Relaxed point defects in Sr11Pb4Ti10O35 (P1)

Each is one defect in a periodic cell, named by the atoms that it adds and removes. Nearby atoms may have rearranged, and its site needn't be the most stable one. Unless it was free, the lattice is the bulk crystal's, which may come from another functional.

Ti in place of one O atom (O69Pb8Sr22Ti21, charge +6), loosely relaxed in r2SCAN:
120
Lattice="-4.2853 4.3916 -10.2156 4.4636 -4.3246 -10.2675 -8.7839 -8.7511 0.0998" pbc="T T T"
Sr -4.258 -4.321 -20.374
O -2.418 -3.406 -18.732
O -6.837 -7.802 -18.471
O -6.017 -5.198 -18.463
O -1.572 -0.794 -18.468
Ti -8.578 -8.638 -18.392
Sr -0.387 -2.414 -16.892
Sr -4.482 -4.441 -16.715
Sr -7.748 -6.083 -16.583
O -5.118 -6.965 -16.486
O -8.548 -8.674 -16.446
O -1.777 -4.609 -16.382
O -3.045 -2.14 -16.4
Ti -2.375 -3.334 -15.162
O -0.969 -2.589 -14.277
O -5.983 -9.523 -14.124
O -2.602 -7.954 -14.129
O -8.014 -6.123 -14.072
O -3.703 -4.052 -14.097
Pb 2.05 -3.368 -14.137
O -2.409 0.927 -14.092
Pb -5.148 -7.166 -14.014
Pb -10.316 -5.252 -13.989
Pb -7.079 -3.368 -13.956
O -6.178 -0.82 -14.016
Sr 0.092 0.054 -14.03
Pb -1.53 -5.726 -13.857
Pb -3.735 -1.242 -13.817
O -0.206 -4.427 -12.261
O -6.915 -7.827 -12.153
O -3.241 -5.955 -12.163
Ti 0.998 -6.043 -12.171
O -4.946 -2.529 -12.182
O 0.908 -1.67 -12.202
O -1.869 -1.083 -12.172
Ti -2.537 1.001 -12.152
O -5.215 -11.3 -12.095
Ti -6.013 -9.538 -12.057
O -0.77 -7.083 -12.147
Ti -7.848 -6.132 -12.115
O -6.006 -5.185 -12.135
Ti -4.405 -4.367 -12.095
Ti -9.578 -2.631 -12.068
Ti -0.662 -2.542 -12.117
Ti -6.131 -0.797 -12.058
O -4.331 0.114 -12.083
O -3.38 2.678 -12.105
O -4.322 -8.638 -12.048
Ti -2.54 -7.881 -12.029
O -9.52 -7.086 -11.966
O -8.7 -4.384 -12.038
O -7.764 -1.774 -12.008
O -4.15 -4.214 -10.273
O -0.839 -2.74 -10.27
O -4.342 -13.036 -10.173
O -6.101 -9.573 -10.176
O -2.542 -7.811 -10.173
O -7.727 -6.102 -10.162
O 0.833 -5.921 -10.166
Sr 1.895 -3.444 -10.167
O -2.509 0.858 -10.209
Sr -5.113 1.831 -10.202
Sr -3.438 -10.447 -10.117
Sr -8.665 -8.697 -10.063
Sr -5.206 -6.942 -10.099
Sr -10.422 -5.218 -10.108
Sr -1.678 -5.243 -10.079
Sr -6.967 -3.477 -10.109
O -9.534 -2.595 -10.134
Sr -3.418 -1.67 -10.101
O -5.964 -1.013 -10.102
Ti 0.972 -6.11 -8.313
O -6.013 -5.171 -8.254
O 0.975 -1.753 -8.304
O -1.615 -0.847 -8.288
Ti -2.46 0.892 -8.282
O -3.337 2.676 -8.336
O -5.168 -11.313 -8.207
O -4.331 -8.688 -8.238
O -6.926 -7.842 -8.174
Ti -2.622 -7.808 -8.154
O -9.513 -6.966 -8.211
O -0.783 -6.974 -8.155
Ti -7.793 -6.084 -8.184
O -3.425 -6.065 -8.236
O -8.667 -4.341 -8.219
O -2.538 -3.45 -8.152
Ti -9.581 -2.619 -8.175
Ti -6.063 -0.788 -8.249
O -4.26 0.027 -8.18
Ti -6.079 -9.578 -8.13
Ti -0.778 -2.612 -8.125
O -7.793 -1.684 -8.116
O 0.091 -4.376 -7.993
Ti -4.309 -4.292 -8.043
O -5.178 -2.545 -7.952
Sr -5.22 -6.957 -6.372
Sr -10.404 -5.218 -6.384
Sr -1.73 -5.239 -6.362
Sr -7.007 -3.51 -6.39
Sr 1.89 -3.444 -6.43
Sr -3.362 -1.641 -6.377
Sr -8.678 -8.689 -6.333
O -2.422 0.946 -6.296
O -6.049 -9.613 -6.222
O -2.617 -7.837 -6.24
O -7.751 -6.039 -6.236
O -4.275 -4.435 -6.184
O -0.795 -2.452 -6.246
O -0.242 -0.045 -3.907
O -5.094 -6.983 -3.845
Pb -7.854 -6.01 -3.774
Pb -0.913 -2.416 -3.809
O -3.428 -1.926 -3.829
Sr -4.348 -4.439 -3.674
O -7.039 -7.863 -1.858
Ti -8.75 -8.676 -1.826
O -6.16 -5.287 -1.841
O -1.822 -0.852 -1.819
O -2.674 -3.513 -1.658

Ti in place of one O atom (O69Pb8Sr22Ti21, charge +3, atomic moments summing to 0.5 μB), loosely relaxed in r2SCAN:
120
Lattice="-4.2853 4.3916 -10.2156 4.4636 -4.3246 -10.2675 -8.7839 -8.7511 0.0998" pbc="T T T"
O -2.469 -3.45 -18.56
O -5.986 -5.194 -18.492
O -6.86 -7.821 -18.428
O -1.613 -0.847 -18.37
Ti -8.571 -8.714 -18.339
Sr -4.24 -4.44 -16.794
Sr -0.629 -2.613 -16.778
Sr -7.713 -6.086 -16.582
O -5.062 -6.94 -16.514
O -8.572 -8.669 -16.425
O -3.094 -2.46 -16.008
Pb -3.934 -0.522 -14.436
Ti -2.623 -2.837 -14.26
O -2.562 -7.823 -14.172
O -0.859 -2.428 -14.223
O -6.164 -9.658 -14.089
O -7.997 -6.191 -14.067
Pb -1.566 -5.55 -14.09
Pb 2.006 -3.348 -14.088
O -6.342 -1.012 -14.086
O -2.202 1.038 -14.128
Pb -5.002 -6.991 -14
Pb -10.319 -5.35 -13.981
Pb -6.891 -3.374 -13.974
Sr 0.133 -0.003 -14.01
O -2.695 -3.286 -12.375
Ti -6.011 -9.579 -12.15
Ti -7.777 -6.138 -12.159
Ti 0.952 -6.058 -12.247
O -3.333 -5.996 -12.219
O -5.975 -5.334 -12.17
O -0.099 -4.402 -12.242
O -4.279 -0.033 -12.235
O -3.507 2.632 -12.219
O -5.161 -11.291 -12.053
O -4.377 -8.585 -12.135
O -7.041 -7.898 -12.083
Ti -2.53 -7.861 -12.092
O -0.779 -7.045 -12.104
O -8.592 -4.298 -12.097
O -5.334 -2.702 -12.143
Ti -9.522 -2.646 -12.126
O 0.968 -1.806 -12.114
Ti -6.08 -0.856 -12.108
Ti -2.431 0.905 -12.118
Ti -4.343 -4.359 -11.978
Ti -0.71 -2.593 -12.036
O -7.897 -1.647 -11.993
O -1.543 -0.777 -12.014
O -9.586 -6.865 -11.911
Sr -3.429 -10.489 -10.159
O -6.053 -9.565 -10.157
O -2.589 -7.783 -10.198
O 0.873 -5.944 -10.17
Sr -1.696 -5.264 -10.175
O -4.209 -4.342 -10.195
Sr -6.969 -3.476 -10.154
Sr 1.931 -3.434 -10.237
O -0.834 -2.792 -10.214
Sr -3.407 -1.696 -10.234
O -5.972 -0.885 -10.217
Sr -8.694 -0.033 -10.152
O -2.645 0.971 -10.236
Sr -5.125 1.765 -10.239
O -4.32 4.344 -10.206
Sr -8.63 -8.702 -10.104
Sr -5.205 -7.003 -10.135
O -7.723 -6.064 -10.149
Sr -10.428 -5.231 -10.114
O -9.62 -2.645 -10.148
Ti 0.951 -6.1 -8.373
O -1.664 -0.849 -8.419
O -5.152 -2.628 -8.285
O -7.798 -1.761 -8.285
O 0.965 -1.755 -8.333
O -4.284 0.01 -8.255
Ti -2.504 0.869 -8.254
O -5.183 -11.351 -8.229
Ti -6.054 -9.604 -8.21
O -4.306 -8.73 -8.221
O -6.924 -7.854 -8.194
Ti -2.588 -7.862 -8.177
O -9.549 -6.985 -8.236
O -0.79 -6.953 -8.179
Ti -7.804 -6.109 -8.214
O -3.457 -6.102 -8.222
O -6.041 -5.211 -8.214
O -8.698 -4.371 -8.207
O -2.533 -3.497 -8.17
Ti -9.572 -2.643 -8.205
Ti -6.036 -0.877 -8.217
O -3.397 2.649 -8.236
Ti -4.33 -4.344 -8.092
Ti -0.793 -2.614 -8.138
O 0.093 -4.391 -7.927
Sr 1.963 -3.348 -6.513
Sr -3.443 -1.699 -6.452
Sr -8.673 -8.678 -6.372
Sr -5.232 -7.017 -6.378
Sr -1.836 -5.285 -6.44
Sr -6.971 -3.512 -6.425
O -2.578 -7.846 -6.27
Sr -10.409 -5.245 -6.348
O -0.858 -2.308 -6.309
O -6.009 -0.961 -6.325
O -2.47 0.872 -6.33
O -6.05 -9.621 -6.245
O -7.781 -6.096 -6.237
O -4.328 -4.346 -6.21
O -5.298 -6.858 -3.862
Pb -1.025 -2.237 -3.857
O -3.56 -1.869 -3.911
O -0.199 0.04 -3.944
Pb -7.746 -6.137 -3.765
Sr -4.39 -4.401 -3.687
O -1.862 -0.808 -1.872
Ti -8.719 -8.748 -1.822
O -7.034 -7.911 -1.849
O -6.249 -5.268 -1.838
O -2.634 -3.465 -1.814

Ti in place of one O atom (O69Pb8Sr22Ti21, charge +5, atomic moments summing to 0.8 μB), loosely relaxed in r2SCAN:
120
Lattice="-4.2853 4.3916 -10.2156 4.4636 -4.3246 -10.2675 -8.7839 -8.7511 0.0998" pbc="T T T"
Sr -4.208 -4.314 -20.382
O -5.967 -5.168 -18.481
O -2.483 -3.437 -18.496
O -1.593 -0.828 -18.525
O -6.898 -7.812 -18.416
Ti -8.62 -8.678 -18.321
Sr -4.262 -4.137 -16.787
Sr -0.721 -2.566 -16.717
O -5.249 -7 -16.486
Sr -7.697 -6.099 -16.549
O -3.37 -1.681 -16.548
O 0.092 0.057 -16.529
Pb -3.818 -6.278 -14.629
O -4.468 -4.016 -14.164
O -0.881 -2.616 -14.177
Pb -1.222 -4.96 -14.101
Pb -6.773 -3.354 -14.06
O -6.189 -1.068 -14.11
Sr -0.13 -0.064 -14.064
O -2.574 1.061 -14.149
O -6.409 -9.097 -13.966
O -7.659 -6.626 -13.95
Pb -10.642 -5.284 -13.952
Pb -3.389 -1.81 -14.046
Ti -5.987 -7.339 -13.422
O -3.279 -5.999 -12.305
O -4.786 -8.283 -12.225
O -6.006 -5.789 -12.234
O 0.908 -1.589 -12.162
O -1.674 -0.827 -12.181
O -5.117 -11.294 -12.079
Ti -2.48 -7.766 -12.116
O -0.766 -7.086 -12.139
O -9.545 -7.014 -12.051
Ti 1.046 -6.108 -12.124
O -8.612 -4.271 -12.077
Ti -4.253 -4.323 -12.096
O 0.006 -4.325 -12.114
O -2.662 -3.35 -12.095
Ti -0.775 -2.566 -12.103
O -7.97 -1.581 -12.055
Ti -6.068 -0.891 -12.13
O -4.303 -0.101 -12.13
Ti -2.573 0.836 -12.118
O -3.495 2.575 -12.076
Ti -6.065 -9.78 -12.033
Ti -8.004 -5.943 -12.03
O -5.428 -2.745 -12.023
O 0.963 -6.098 -10.259
O 4.443 -4.337 -10.257
O -6.118 -9.487 -10.216
O -2.689 -7.776 -10.241
O -7.764 -6.199 -10.214
Sr -1.66 -5.21 -10.189
O -4.347 -4.457 -10.248
Sr 1.827 -3.511 -10.169
O -0.811 -2.556 -10.234
Sr -3.445 -1.715 -10.157
O -6.117 -0.837 -10.192
O -2.533 0.894 -10.212
Sr -5.165 1.734 -10.155
Sr -3.416 -10.492 -10.06
Sr -5.19 -6.958 -10.057
Sr -6.971 -3.417 -10.096
O -9.605 -2.638 -10.114
Sr 0.012 0.011 -10.123
Sr -10.502 -5.22 -10.024
O -0.829 -6.932 -8.335
O 0.087 -4.327 -8.32
O -2.55 -3.491 -8.3
O -5.169 -2.608 -8.295
O 0.952 -1.711 -8.298
O -1.677 -0.854 -8.259
O -4.294 0.042 -8.285
O -5.233 -11.332 -8.224
O -4.318 -8.739 -8.179
O -6.943 -7.854 -8.162
Ti -2.583 -7.836 -8.202
O -9.565 -6.977 -8.165
O -3.455 -6.095 -8.21
Ti 0.952 -6.059 -8.243
O -6.061 -5.224 -8.231
O -8.694 -4.381 -8.206
Ti -4.286 -4.365 -8.185
Ti -0.804 -2.592 -8.217
Ti -6.051 -0.852 -8.193
Ti -2.557 0.905 -8.193
O -3.408 2.649 -8.213
Ti -6.084 -9.595 -8.099
Ti -7.826 -6.126 -8.124
Ti -9.558 -2.613 -8.148
O -7.81 -1.754 -8.12
Sr -6.8 -3.586 -6.509
Sr 1.794 -3.467 -6.467
Sr -3.418 -1.737 -6.465
Sr -8.718 -8.733 -6.36
Sr -5.183 -6.987 -6.355
Sr -1.683 -5.214 -6.43
O -2.499 -7.793 -6.295
Sr -10.461 -5.179 -6.283
O -4.292 -4.317 -6.27
O -0.775 -2.619 -6.316
O -5.914 -0.816 -6.296
O -2.513 0.857 -6.271
O -6.092 -9.608 -6.207
O -7.752 -6.079 -6.237
O -6.878 -3.81 -3.872
O -3.537 -1.56 -3.939
O -0.045 -0.231 -3.95
O -5.466 -6.76 -3.84
Pb -7.703 -6.041 -3.798
Sr -4.334 -4.348 -3.751
Pb -0.725 -2.622 -3.831
Pb -2.439 0.653 -3.839
O -2.591 -3.469 -1.986
Ti -5.324 -6.892 -1.879
O -1.804 -0.794 -1.889
Ti 0.072 -0.062 -1.863
O -7.006 -8.017 -1.848
O -6.428 -5.319 -1.717

Ti in place of one O atom (O69Pb8Sr22Ti21, charge +7, atomic moments summing to 0.9 μB), loosely relaxed in r2SCAN:
120
Lattice="-4.2853 4.3916 -10.2156 4.4636 -4.3246 -10.2675 -8.7839 -8.7511 0.0998" pbc="T T T"
Sr -4.254 -4.329 -20.368
O -2.409 -3.423 -18.667
O -6.837 -7.803 -18.495
O -6 -5.198 -18.452
O -1.567 -0.799 -18.462
Ti -8.575 -8.64 -18.386
Sr -0.401 -2.435 -16.899
Sr -4.436 -4.441 -16.723
Sr -7.737 -6.085 -16.587
O -8.546 -8.667 -16.46
O -5.124 -6.978 -16.488
O -3.054 -2.154 -16.386
O -1.727 -4.652 -16.207
Ti -2.357 -3.276 -15.096
O -0.933 -2.49 -14.273
O -2.484 -7.819 -14.162
O -6.004 -9.53 -14.131
O -7.958 -6.069 -14.071
Pb 2.045 -3.374 -14.125
O -2.543 0.916 -14.114
Pb -5.208 -7.155 -13.986
Pb -10.3 -5.184 -13.991
O -3.62 -4.072 -14.007
Pb -7.107 -3.433 -13.964
O -6.155 -0.79 -14.04
Sr 0.092 0.052 -14.035
Pb -1.539 -5.739 -13.83
Pb -3.706 -1.224 -13.796
O -0.356 -4.427 -12.294
O -6.929 -7.833 -12.17
Ti 0.999 -6.092 -12.171
O -4.997 -2.542 -12.172
O 0.924 -1.698 -12.182
O -1.854 -1.047 -12.155
O -5.18 -11.282 -12.122
Ti -6.022 -9.545 -12.061
O -4.317 -8.63 -12.131
O -0.777 -7.083 -12.07
Ti -7.852 -6.129 -12.095
O -3.256 -5.972 -12.134
O -6.01 -5.207 -12.109
Ti -4.413 -4.372 -12.079
Ti -0.674 -2.527 -12.105
Ti -6.122 -0.819 -12.125
O -4.352 0.105 -12.064
Ti -2.537 0.993 -12.128
O -3.425 2.67 -12.115
Ti -2.544 -7.873 -12.004
O -9.545 -7.081 -12.024
O -8.699 -4.38 -12.019
Ti -9.571 -2.618 -12.049
O -7.781 -1.747 -12.042
O 4.409 -4.295 -10.292
O -4.132 -4.202 -10.27
O -0.837 -2.749 -10.268
O -6.061 -9.551 -10.191
O -2.568 -7.858 -10.166
O -7.754 -6.131 -10.167
O 0.864 -5.913 -10.175
Sr 1.902 -3.438 -10.158
O -2.517 0.879 -10.22
Sr -5.114 1.828 -10.203
Sr -3.437 -10.45 -10.104
Sr -8.656 -8.692 -10.059
Sr -5.206 -6.961 -10.09
Sr -10.422 -5.216 -10.091
Sr -1.674 -5.25 -10.081
Sr -6.972 -3.49 -10.113
O -9.527 -2.569 -10.142
Sr -3.415 -1.662 -10.104
O -5.999 -1.002 -10.123
Ti 0.978 -6.106 -8.32
O -6.013 -5.183 -8.275
O 0.983 -1.747 -8.331
O -1.612 -0.85 -8.306
Ti -6.047 -0.814 -8.314
Ti -2.449 0.893 -8.263
O -3.346 2.673 -8.335
O -5.163 -11.311 -8.217
O -4.321 -8.697 -8.212
O -6.923 -7.842 -8.18
O -9.517 -6.969 -8.213
O -0.774 -6.977 -8.17
Ti -7.787 -6.083 -8.171
O -3.417 -6.075 -8.243
O -8.669 -4.345 -8.235
Ti -9.576 -2.622 -8.15
O -4.264 0.016 -8.188
Ti -6.076 -9.579 -8.127
Ti -2.613 -7.821 -8.136
Ti -4.298 -4.306 -8.054
O -2.527 -3.45 -8.139
Ti -0.775 -2.609 -8.125
O -7.779 -1.693 -8.095
O 0.1 -4.384 -7.997
O -5.168 -2.55 -7.975
Sr -5.219 -6.959 -6.375
Sr -10.401 -5.218 -6.38
Sr -1.73 -5.241 -6.372
Sr -6.988 -3.523 -6.408
Sr 1.894 -3.426 -6.442
Sr -3.362 -1.646 -6.369
Sr -8.67 -8.685 -6.347
O -2.429 0.938 -6.315
O -6.05 -9.607 -6.229
O -2.589 -7.837 -6.229
O -7.762 -6.051 -6.237
O -4.276 -4.45 -6.201
O -0.743 -2.447 -6.249
O -5.099 -7.055 -3.857
O -0.195 -0.01 -3.93
Pb -0.778 -2.411 -3.809
O -3.641 -1.902 -3.841
Pb -7.887 -6.063 -3.729
Sr -4.382 -4.44 -3.687
O -7.037 -7.868 -1.855
O -6.182 -5.289 -1.893
O -1.873 -0.802 -1.886
Ti -8.745 -8.68 -1.815
O -2.674 -3.491 -1.698

Ti in place of one Sr atom (O70Pb8Sr21Ti21, charge +2), loosely relaxed in r2SCAN:
120
Lattice="-4.2853 4.3916 -10.2156 4.4636 -4.3246 -10.2675 -8.7839 -8.7511 0.0998" pbc="T T T"
Ti -8.585 -8.674 -18.542
O -5.939 -5.175 -18.526
O -2.461 -3.422 -18.518
O -6.869 -7.796 -18.393
O -1.527 -0.799 -18.399
Sr -7.677 -6.114 -16.583
Sr -4.179 -4.307 -16.646
Sr -0.667 -2.485 -16.648
O -5.041 -6.917 -16.55
O -3.323 -1.689 -16.523
O -8.448 -8.659 -16.06
O -6.557 -9.528 -14.202
Ti -8.242 -8.783 -14.25
O -2.476 -7.804 -14.174
O -4.497 -4.387 -14.153
O -0.553 -1.624 -14.185
O -8.176 -6.724 -14.133
O -6.197 -0.987 -14.129
O -2.643 0.947 -14.127
Pb -4.997 -6.851 -13.976
Pb -1.584 -5.383 -14.028
Pb -6.716 -3.387 -14.023
Pb 1.912 -3.394 -14.013
Pb -3.17 -1.504 -14.029
Pb -10.314 -5.466 -13.939
O -0.09 -4.321 -12.304
O -2.608 -3.311 -12.307
O -5.172 -11.273 -12.223
O -4.445 -8.571 -12.227
Ti 0.98 -6.063 -12.228
O -3.374 -6.028 -12.206
O -6.088 -5.454 -12.187
O -8.649 -4.377 -12.24
Ti -4.214 -4.279 -12.191
Ti -9.497 -2.667 -12.162
Ti -6.036 -0.856 -12.176
O -4.315 -0.072 -12.174
O -7.259 -8.056 -12.137
Ti -2.524 -7.836 -12.119
O -0.81 -7.009 -12.071
Ti -7.795 -6.214 -12.101
O -5.347 -2.691 -12.116
Ti -0.718 -2.51 -12.068
O -7.903 -1.664 -12.064
Ti -2.505 0.901 -12.08
O -3.616 2.618 -12.143
Ti -6.06 -9.578 -12.009
O 1.023 -1.876 -11.965
O -9.743 -6.832 -11.945
O -1.68 -0.775 -11.945
Sr -3.38 -10.452 -10.187
O -5.939 -9.568 -10.168
O -2.667 -7.821 -10.213
O -7.811 -6.152 -10.211
O 0.967 -5.987 -10.234
Sr -1.656 -5.222 -10.2
O -4.253 -4.34 -10.244
O 4.42 -4.285 -10.246
Sr -6.905 -3.481 -10.19
Sr 1.843 -3.489 -10.191
O -9.609 -2.687 -10.193
O -0.865 -2.677 -10.237
Sr -3.434 -1.719 -10.173
O -6.031 -0.847 -10.199
Sr -8.644 0.006 -10.165
O -2.687 0.988 -10.167
Sr -5.196 1.75 -10.206
Sr -8.687 -8.705 -10.072
Sr -5.135 -6.91 -10.141
Sr -10.424 -5.21 -10.123
O 0.976 -1.698 -8.356
O -0.792 -6.932 -8.308
O -6.047 -5.204 -8.275
O -7.793 -1.745 -8.277
O -1.673 -0.839 -8.305
O -6.899 -7.843 -8.218
Ti -2.545 -7.84 -8.19
O -9.551 -6.982 -8.194
Ti -7.79 -6.092 -8.167
O -3.427 -6.089 -8.219
Ti 0.955 -6.086 -8.247
O -8.679 -4.372 -8.239
Ti -4.284 -4.335 -8.167
O 0.107 -4.309 -8.24
O -2.529 -3.473 -8.188
Ti -9.525 -2.59 -8.194
O -5.146 -2.592 -8.248
Ti -0.782 -2.592 -8.184
Ti -6.023 -0.838 -8.214
O -4.301 0.049 -8.194
Ti -2.535 0.906 -8.199
O -5.182 -11.355 -8.086
Ti -6.041 -9.578 -8.102
O -4.279 -8.734 -8.14
O -3.402 2.698 -8.148
Sr -5.181 -6.957 -6.376
Sr -10.397 -5.213 -6.38
Sr -1.654 -5.24 -6.414
Sr -6.923 -3.453 -6.422
Sr 1.85 -3.469 -6.443
Sr -3.434 -1.706 -6.398
Sr -8.689 -8.707 -6.347
O -2.445 -7.814 -6.288
O -7.746 -6.083 -6.27
O -4.33 -4.355 -6.252
O -0.711 -2.524 -6.304
O -6.059 -0.864 -6.284
O -2.489 0.884 -6.281
O -6.093 -9.581 -6.225
O -0.156 -0.081 -3.98
O -5.425 -6.788 -3.884
O -3.703 -1.826 -3.901
Pb -0.736 -2.615 -3.786
Pb -7.683 -6.067 -3.738
Sr -4.365 -4.365 -3.722
Ti -8.752 -8.742 -2.008
O -7.061 -7.937 -1.895
O -2.62 -3.467 -1.905
O -1.873 -0.751 -1.941
O -6.287 -5.273 -1.842

Ti in place of one Pb atom (O70Pb7Sr22Ti21, charge +2), loosely relaxed in r2SCAN:
120
Lattice="-4.2853 4.3916 -10.2156 4.4636 -4.3246 -10.2675 -8.7839 -8.7511 0.0998" pbc="T T T"
O -6.866 -7.803 -18.467
O -5.952 -5.165 -18.455
O -2.484 -3.384 -18.428
Ti -8.58 -8.685 -18.333
O -1.609 -0.832 -18.339
Sr -0.725 -2.595 -16.683
Sr -7.727 -6.049 -16.622
Sr -4.181 -4.272 -16.604
O -5.094 -6.929 -16.505
O -8.547 -8.6 -16.427
O -3.358 -1.886 -15.647
O -2.488 -7.773 -14.157
O -0.991 -2.152 -14.234
O -2.446 0.346 -14.195
O -6.201 -9.711 -14.076
O -7.858 -6.077 -14.099
Pb -1.682 -5.305 -14.056
O -4.598 -4.548 -14.148
Pb 2.033 -3.371 -14.087
Pb -5.101 -6.859 -14.038
Pb -6.816 -3.486 -14.04
Ti -2.71 -1.53 -13.996
Sr -8.587 -8.649 -13.922
Pb -10.243 -5.099 -13.92
O -2.781 -3.048 -12.578
O -0.166 -4.401 -12.309
Ti -5.992 -0.858 -12.283
O -4.214 -0.206 -12.276
O -3.569 2.531 -12.318
Ti -6.004 -9.555 -12.151
Ti -2.529 -7.812 -12.151
O -9.665 -6.909 -12.179
O -3.278 -5.959 -12.166
Ti -4.29 -4.255 -12.201
O -4.361 -8.589 -12.12
O -7.05 -7.891 -12.085
O -0.744 -7.071 -12.105
Ti -7.745 -6.097 -12.118
O -8.671 -4.319 -12.102
O -5.423 -2.686 -12.13
Ti -9.506 -2.58 -12.081
Ti -0.735 -2.592 -12.078
O 0.948 -1.815 -12.108
O -7.929 -1.612 -12.068
Ti -2.499 0.882 -12.127
O -5.149 -11.303 -12.04
O -6.038 -5.319 -11.999
O -1.576 -0.808 -11.991
O -4.138 -4.238 -10.273
Sr 1.92 -3.415 -10.255
O -2.612 0.988 -10.258
Sr -3.425 -10.446 -10.172
O -6.051 -9.556 -10.177
O -2.54 -7.807 -10.197
Sr -5.158 -6.956 -10.168
O -7.919 -6.13 -10.175
O 0.925 -5.96 -10.222
Sr -1.711 -5.263 -10.172
Sr -6.911 -3.458 -10.182
O -0.893 -2.805 -10.244
O -9.617 -2.595 -10.16
Sr -3.431 -1.709 -10.215
O -6.047 -0.811 -10.181
Sr -8.652 -0.012 -10.166
Sr -5.142 1.752 -10.22
O -4.343 4.261 -10.228
Sr -8.648 -8.695 -10.108
Sr -10.424 -5.218 -10.117
Ti 0.961 -6.052 -8.438
O 0.953 -1.728 -8.371
O -1.666 -0.855 -8.371
O -5.2 -11.354 -8.26
O -3.432 -6.08 -8.258
O -6.047 -5.202 -8.34
O -5.159 -2.592 -8.256
Ti -6.041 -0.851 -8.257
O -4.288 0.047 -8.254
Ti -6.06 -9.59 -8.206
O -4.289 -8.719 -8.224
O -6.925 -7.834 -8.212
Ti -2.549 -7.839 -8.194
O -9.566 -6.979 -8.165
O -0.761 -6.916 -8.163
Ti -7.804 -6.086 -8.199
O -8.696 -4.344 -8.214
Ti -4.284 -4.338 -8.17
Ti -9.546 -2.593 -8.163
Ti -0.799 -2.59 -8.164
O -7.806 -1.731 -8.236
Ti -2.529 0.904 -8.204
O -3.404 2.649 -8.188
O -2.528 -3.483 -8.127
O 0.112 -4.363 -8.041
Sr -8.67 -8.703 -6.354
Sr -5.2 -6.976 -6.421
Sr -6.928 -3.461 -6.419
Sr 1.867 -3.434 -6.436
Sr -3.459 -1.703 -6.432
O -6.063 -9.626 -6.273
O -2.554 -7.799 -6.278
O -7.739 -6.046 -6.261
Sr -1.648 -5.256 -6.347
Sr -10.407 -5.213 -6.335
O -4.38 -4.39 -6.264
O -0.734 -2.428 -6.298
O -6.016 -0.857 -6.287
O -2.493 0.837 -6.308
O -0.201 0.035 -3.954
O -5.438 -6.981 -3.893
O -2.004 -5.259 -3.905
O -3.616 -1.9 -3.945
Pb -7.758 -6.129 -3.758
Pb -0.88 -2.532 -3.776
Sr -4.411 -4.399 -3.74
Ti -3.512 -1.77 -2.078
O -1.882 -0.794 -1.966
Ti -8.761 -8.746 -1.852
O -6.282 -5.287 -1.896
O -2.545 -3.43 -1.88
O -7.047 -7.995 -1.848
